Relaxed point defects in ScTi3Ru4La8O24 (P-1)

Each is one defect in a periodic cell, named by the atoms that it adds and removes. Nearby atoms may have rearranged, and its site needn't be the most stable one. Unless it was free, the lattice is the bulk crystal's, which may come from another functional.

One O vacancy (La16O47Ru8Sc2Ti6, net moment 1.8 μB), relaxed in r2SCAN:
79
Lattice="11.1273 0.0039 -0.0098 -5.561 -5.6501 -7.9335 -5.557 5.6612 -7.9444" pbc="T T T"
O -5.098 0.063 -13.996
La -8.307 -0.274 -13.89
La -2.7 -0.261 -13.89
O 0.488 0.166 -13.894
O -7.24 1.24 -12.256
O -6.776 -1.676 -12.246
O -1.202 -1.664 -12.222
O -1.677 1.286 -12.107
Ti -2.777 -2.811 -11.898
Ru -5.556 -0.003 -11.941
Ru 0.004 0.036 -11.873
O -3.897 -1.239 -11.598
O -4.335 1.704 -11.579
O 1.215 1.721 -11.586
O 1.673 -1.215 -11.535
O -2.322 -2.894 -10
O 3.213 -2.916 -9.971
O 3.225 2.742 -10.002
La -5.507 3.11 -9.956
La -5.524 -2.588 -9.919
La 0.07 -2.545 -9.939
O -6.031 -0.153 -9.929
La -2.833 0.218 -9.924
La 2.759 0.267 -9.938
La 0.045 3.104 -9.932
O -0.435 -0.093 -9.84
O -4.334 1.665 -8.393
O -3.867 4.472 -8.35
O -4.391 -3.985 -8.304
O 1.073 -4.041 -8.279
O -3.888 -1.166 -8.272
O 1.598 -1.098 -8.267
O 1.093 1.621 -8.302
O 1.597 4.542 -8.295
Ru -2.677 2.832 -8.213
Ti 0.024 0.023 -7.958
Sc -5.553 -5.645 -7.937
Ru -2.715 -2.822 -7.939
Ru 2.744 -2.819 -7.929
Sc -5.542 0.007 -7.941
Ru 2.757 2.839 -7.948
O -1.597 1.157 -7.681
O -1.061 3.99 -7.698
O -1.573 -4.565 -7.588
O 3.905 -4.486 -7.568
O -1.054 -1.571 -7.578
O 3.929 1.181 -7.598
O 4.434 3.992 -7.572
O 4.415 -1.655 -7.538
O 0.455 0.179 -6.056
La -0.12 -3.125 -5.962
La -2.713 -0.241 -5.97
La 2.827 -0.201 -5.974
O 6.062 0.139 -5.955
La 5.555 -3.054 -5.931
O -3.197 -2.712 -5.888
O 2.316 -2.726 -5.889
La -0.025 2.608 -5.949
La 5.524 2.581 -5.931
O 2.354 2.933 -5.892
O -3.267 2.974 -5.815
O -1.203 -1.691 -4.305
O 3.892 1.24 -4.304
O -1.659 1.257 -4.319
O 4.336 -1.707 -4.186
Ti 2.728 -2.826 -4.077
Ti 8.343 -2.81 -3.963
Ru 0.005 0.007 -4.006
Ti -2.781 2.825 -3.98
Ru 5.563 0.001 -3.939
O 1.21 1.7 -3.666
O 1.682 -1.246 -3.62
O 7.243 -1.229 -3.643
O 6.781 1.684 -3.627
O -0.481 -0.1 -1.994
La 2.738 0.277 -2.003
La 8.302 0.269 -1.993
O 5.118 -0.096 -1.905
Ti 5.581 0.002 -0.023
